Relaxed surfaces of AsIn3Al8Sb12 (P1)

Miller indices refer to the conventional cell with roughly a = 9.9 Å, b = 7.6 Å, c = 9.9 Å, alpha = 97.6°, beta = 95.8°, gamma = 82.4°. A slab's termination, or an adsorbate's site, needn't be the most stable one. Unless it was free, the lattice is the bulk crystal's, which may come from another functional.

A (100) slab (16 Al, 2 As, 6 In and 24 Sb atoms), relaxed in r2SCAN with the first 26 atoms held:
48
Lattice="7.7297 0 0 1.2972 9.8481 0 0 0 33.597" pbc="T T F"
Sb 6.376 3.043 11.787
In 2.585 6.412 12.008
Sb 5.243 7.15 12.642
In 7.743 0.789 12.829
Sb 2.679 1.472 13.51
Al 6.433 4.98 13.654
Sb 1.234 5.544 14.352
Al 5.162 9.112 14.458
Sb 7.691 9.637 15.105
Al 2.563 3.436 15.332
Sb 5.107 4.123 15.832
Al 1.288 7.551 16.122
Sb 3.802 8.327 16.613
In 6.441 1.888 16.984
Sb 1.39 2.566 17.577
As 5.162 6.099 17.746
Sb 7.875 6.705 18.381
Al 2.588 0.358 18.523
Sb 5.099 0.953 19.29
Al 1.301 4.521 19.396
Sb 3.848 5.012 19.989
Al 7.749 8.67 20.189
Sb 2.555 9.353 20.672
Al 5.182 2.971 21.057
Sb 7.688 3.777 21.601
In 3.897 7.146 21.822
Sb 7.9 2.099 7.471
As 4.06 4.675 7.97
In 5.177 2.245 8.082
Sb 6.411 5.914 8.36
Al 1.058 0.272 9.108
Sb 3.71 0.226 9.446
Al 7.735 3.877 9.538
Sb 2.61 4.278 10.185
Al 6.294 7.797 10.275
Sb 8.851 8.56 10.809
Al 3.864 2.209 11.295
Sb 6.544 7.957 22.385
In 1.287 1.496 22.775
Sb 4.071 2.1 23.379
Al 7.505 5.736 23.439
Sb 2.342 6.211 24.068
Al 6.712 9.722 24.395
Al 4.271 4.493 24.542
Sb 0.104 0.733 25.236
Al 3.005 8.484 25.228
Sb 6.271 5.567 25.843
Sb 5.399 8.308 26.324

A (100) slab (32 Al, 4 As, 12 In and 48 Sb atoms), relaxed in r2SCAN with the first 54 atoms held:
96
Lattice="9.9332 0 0 -2.0189 15.327 0 0 0 33.9678" pbc="T T F"
Sb 2.841 1.739 11.787
Sb 1.831 9.403 11.787
In 5.685 5.938 12.008
In 4.675 13.601 12.008
Sb 6.764 3.399 12.642
Sb 5.755 11.063 12.642
In 0.784 0.09 12.829
In -0.226 7.754 12.829
Sb 0.799 5.2 13.51
Sb -0.21 12.864 13.51
Al 4.768 1.936 13.654
Al 3.758 9.599 13.654
Sb 4.648 7.164 14.352
Sb 3.638 14.828 14.352
Al 8.699 3.736 14.458
Al 7.689 11.4 14.458
Sb 9.55 1.297 15.105
Sb 8.54 8.96 15.105
Al 2.732 5.571 15.332
Al 1.723 13.235 15.332
Sb 3.745 3.138 15.832
Sb 2.735 10.802 15.832
Al 6.646 7.373 16.122
Al 5.636 15.036 16.122
Sb 7.743 4.982 16.613
Sb 6.733 12.645 16.613
In 1.703 1.524 16.984
In 0.694 9.187 16.984
Sb 1.716 6.621 17.577
Sb 0.707 14.284 17.577
As 5.711 3.342 17.746
As 4.702 11.006 17.746
Sb 6.667 0.731 18.381
Sb 5.657 8.395 18.381
Al -0.316 5.145 18.523
Al -1.326 12.808 18.523
Sb 0.601 2.732 19.29
Sb -0.408 10.396 19.29
Al 3.643 6.964 19.396
Al 2.634 14.627 19.396
Sb 4.462 4.502 19.989
Sb 3.453 12.166 19.989
Al 8.598 1.113 20.189
Al 7.589 8.776 20.189
Sb 8.597 6.352 20.672
Sb 7.588 14.015 20.672
Al 2.613 2.914 21.057
Al 1.603 10.577 21.057
Sb 3.74 0.535 21.601
Sb 2.73 8.198 21.601
In 6.584 4.733 21.822
In 5.574 12.397 21.822
Sb 7.663 2.195 22.456
Sb 6.654 9.858 22.456
Sb 2.125 0.017 7.524
Sb 0.439 8.906 7.903
As 4.123 4.229 8.005
As 3.873 12.269 8.032
In 1.89 2.744 8.128
Sb 4.724 9.824 8.344
Sb 5.685 2.076 8.405
Al -1.598 13.996 9.025
Al -0.583 6.8 9.156
Sb -0.276 4.104 9.413
Al 2.687 8.45 9.433
Sb -1.156 11.273 9.37
Al 3.88 0.434 9.572
Sb 3.513 5.796 10.119
Sb 2.651 13.24 10.133
Al 7.605 2.418 10.261
Al 6.543 10.038 10.292
Sb 6.696 15.235 10.768
Sb 7.604 7.633 10.906
Al 0.711 11.748 11.242
Al 1.725 4.174 11.261
In 0.661 6.517 22.683
In -0.398 14.287 22.767
Sb 1.588 3.871 23.427
Sb 0.546 11.588 23.377
Al 5.575 0.98 23.52
Al 4.606 8.591 23.464
Sb 5.497 6.139 24.063
Sb 4.406 13.792 24.105
Al 9.449 2.262 24.443
Al 8.446 10.042 24.427
Al 2.899 11.696 24.586
Al 3.876 4.184 24.809
Sb -0.349 7.65 25.137
Al 7.781 5.703 25.3
Al 6.731 13.42 25.282
Sb -1.321 15.286 25.265
Sb 5.235 2.205 25.933
Sb 4.176 9.78 25.86
In 2.48 6.8 26.045
Sb 7.884 3.339 26.426
Sb 6.851 11.008 26.414

A (001) slab (16 Al, 2 As, 6 In and 24 Sb atoms), relaxed in r2SCAN with the first 26 atoms held:
48
Lattice="7.7297 0 0 1.3117 9.8413 0 0 0 33.6808" pbc="T T F"
In 1.325 9.073 11.798
Sb 5.099 5.687 12.116
Al 2.588 4.878 12.652
Sb 6.394 1.427 12.964
Al 3.864 0.743 13.44
Sb 1.258 6.957 13.663
Al 6.452 6.424 14.309
Sb 2.505 2.833 14.384
Al 7.72 2.286 15.12
Sb 5.257 8.627 15.261
In 2.6 7.939 15.95
Sb 6.578 4.475 16.133
As 3.865 3.797 16.69
Sb 7.666 0.37 16.991
Al 6.448 9.474 17.501
Sb 2.551 5.952 17.941
Al 7.734 5.324 18.386
Sb 3.81 1.74 18.518
Al 1.266 1.19 19.165
Sb 6.391 7.468 19.293
Al 3.885 6.865 20.056
Sb 7.822 3.364 20.2
In 5.144 2.722 20.833
Sb 2.693 9.069 20.989
In 7.757 8.338 21.618
Sb 3.802 4.953 21.937
Sb 1.507 0.373 7.343
Sb 3.691 7.471 7.836
Al 6.839 0.557 8.434
Sb 5.247 2.667 8.422
Al 1.686 6.4 9.127
Al 2.826 1.804 9.26
Sb 7.48 8.117 9.572
Al 4.928 7.627 10.245
Sb 1.486 4.016 10.313
In 6.422 3.43 10.887
Sb 2.662 0.03 11.254
Al 1.276 4.181 22.383
Sb 5.013 0.645 22.813
Al 3.781 9.685 23.4
Sb 7.664 6.205 23.469
Sb 1.249 2.214 24.218
Al 5.143 5.704 24.179
Al 6.28 2.13 24.57
In 2.072 6.065 25.282
Sb 4.153 7.914 25.399
Sb 5.042 3.832 26.138
As 2.369 3.567 26.264

A (101) slab (16 Al, 2 As, 6 In and 24 Sb atoms), relaxed in r2SCAN with the first 16 atoms held:
48
Lattice="7.7297 0 0 2.6089 14.4324 0 0 0 25.5501" pbc="T T F"
As 3.85 0.04 11.63
Sb 1.243 4.416 11.563
In 1.31 7.235 11.635
Sb 6.405 11.721 11.57
Sb 6.564 0.916 11.683
Al 6.437 3.586 11.673
Sb 3.976 8.199 11.671
Al 3.86 10.878 11.67
Al 7.719 0.005 13.912
In 2.585 3.579 13.906
Sb 5.243 4.552 13.869
Al 5.162 7.225 13.867
In 7.739 10.866 13.935
Sb 2.687 11.767 13.908
Sb 2.537 0.768 14.014
Sb 7.691 8.05 13.984
Sb 6.7 11.67 6.948
Sb 6.585 0.68 7.014
Sb 1.543 4.459 6.991
Sb 4.002 7.879 7.035
In 6.818 3.36 7.774
Al 1.662 6.956 7.819
In 4.254 10.57 7.76
Al 6.865 14.157 7.796
Sb 2.483 0.927 9.299
Al 2.545 3.623 9.342
Al 7.686 10.903 9.314
Al 7.664 0.031 9.38
Al 5.112 7.249 9.397
Sb 7.644 8.203 9.358
Sb 5.056 4.561 9.591
Sb 2.484 11.789 9.567
Sb 6.337 0.991 16.017
Sb 3.823 8.104 16.011
Al 6.364 3.698 16.152
Sb 1.181 4.576 16.178
Al 8.953 7.258 16.217
Al 3.812 10.81 16.187
Sb 6.335 11.797 16.234
Al 3.825 0.054 16.268
Al 2.95 3.445 17.758
Al 8.034 10.507 17.776
In 2.987 14.171 17.818
As 5.015 7.321 18.27
Sb 5.243 4.632 18.413
Sb 7.64 7.973 18.465
Sb 2.677 11.442 18.533
Sb 2.832 0.928 18.599

A (1-32) slab (40 Al, 5 As, 15 In and 60 Sb atoms), relaxed in r2SCAN with the first 24 atoms held:
120
Lattice="15.471 0 0 -7.7468 21.6486 0 0 0 23.4889" pbc="T T F"
Sb -2.183 17.112 11.631
Sb 5.364 6.253 11.748
In 2.925 10.78 11.729
Sb 2.945 13.596 11.669
Sb -4.757 13.662 11.667
Al -2.21 14.431 11.736
Al 5.483 14.432 11.735
Sb 5.516 17.109 11.66
Al 8.044 17.986 11.735
Al 0.32 18.062 11.749
Al 2.902 21.641 11.744
Sb 2.92 2.662 11.844
Sb 10.691 2.663 11.829
Al 5.436 3.564 11.766
Al 13.192 3.637 11.769
Sb 13.046 6.314 11.763
As 0.287 7.175 11.768
In 8.037 7.196 11.783
Sb 0.209 9.926 11.756
Sb 7.942 10.016 11.767
In 10.644 10.851 11.757
Sb -7.367 20.665 11.84
Al -4.872 21.637 11.77
Sb 0.393 20.731 11.858
Sb 7.891 20.904 6.894
Sb 2.796 2.725 6.966
Sb 10.637 2.769 6.951
Sb -2.574 17.361 7.039
Sb 5.347 6.344 7.13
Sb 13.134 6.455 7.119
Sb 7.88 10 7.122
Sb 0.239 10.095 7.129
Sb 10.307 13.527 7.091
Sb 5.192 16.959 7.15
Sb 0.185 21.117 7.097
Sb 2.941 13.637 7.213
As 5.559 14.298 7.341
Al 2.468 0.218 7.789
Al 5.053 3.796 7.828
Al 12.866 3.916 7.825
In -2.705 14.668 7.839
In 7.647 18.232 7.753
Al 10.303 0.321 7.899
Al 7.633 7.474 7.882
Al -0.045 7.569 7.885
Al 10.197 11.013 7.894
Al 2.579 11.09 7.904
In -0.098 18.413 7.851
In 9.466 3.577 9.42
Sb 1.71 6.42 9.443
Al 4.277 7.172 9.448
Al 11.998 7.215 9.426
Sb 4.317 9.844 9.437
Sb -3.455 9.89 9.44
Al -0.918 10.798 9.438
Al 6.816 10.82 9.445
Al 9.332 14.373 9.445
In 1.671 3.592 9.45
Sb 9.441 6.402 9.457
Al 1.669 14.401 9.462
Al 4.183 17.918 9.463
Al -3.562 17.994 9.454
Sb -3.716 20.679 9.548
In 6.797 21.575 9.452
Sb 6.741 2.729 9.554
Sb 14.443 2.756 9.57
Sb -0.861 13.475 9.598
Sb 6.762 13.515 9.599
Sb -6.074 17.051 9.614
Sb 1.643 17.085 9.621
Sb 4.118 20.623 9.561
As -1.022 21.641 9.556
Sb -0.863 2.631 13.849
Sb 6.85 2.665 13.869
Sb -1.069 13.436 13.939
Sb -3.439 20.811 13.894
Sb 4.193 20.851 13.926
Al 9.395 3.499 14.045
Al 4.247 7.166 14.05
Sb 4.266 9.838 14.032
Sb 6.62 13.494 13.969
As 9.302 14.411 14.003
Sb 9.283 17.147 13.984
Sb 1.536 17.166 13.973
In -3.448 17.984 14.041
Al -0.883 21.641 14.036
Al 6.789 21.586 14.039
Al 1.647 3.564 14.064
Sb 9.43 6.208 14.08
Sb 1.712 6.251 14.068
Al 11.947 7.166 14.093
Sb -3.492 9.847 14.055
Al -0.969 10.746 14.062
Al 6.769 10.819 14.053
In 1.618 14.342 14.08
In 4.243 18.019 14.068
Al -0.044 7.476 15.582
Al 7.722 7.535 15.596
Al 2.544 11.035 15.633
Al 10.274 11.145 15.592
Al -2.649 14.708 15.636
In 2.461 0.231 15.716
In 12.829 3.776 15.692
In 5.111 3.901 15.7
Al 5.008 14.627 15.71
Al 7.538 18.199 15.685
Al -0.071 18.329 15.691
As 2.963 21.529 16.191
Sb 0.213 10 16.344
Sb 7.968 10.071 16.327
Sb 0.322 20.894 16.326
Sb 10.374 2.542 16.368
Sb 13.108 6.483 16.408
Sb 5.392 6.593 16.415
Sb 10.517 13.666 16.421
Sb 7.709 20.742 16.42
Sb 2.599 2.923 16.497
Sb -2.329 17.193 16.537
Sb 2.767 13.503 16.559
Sb 5.302 17.116 16.568
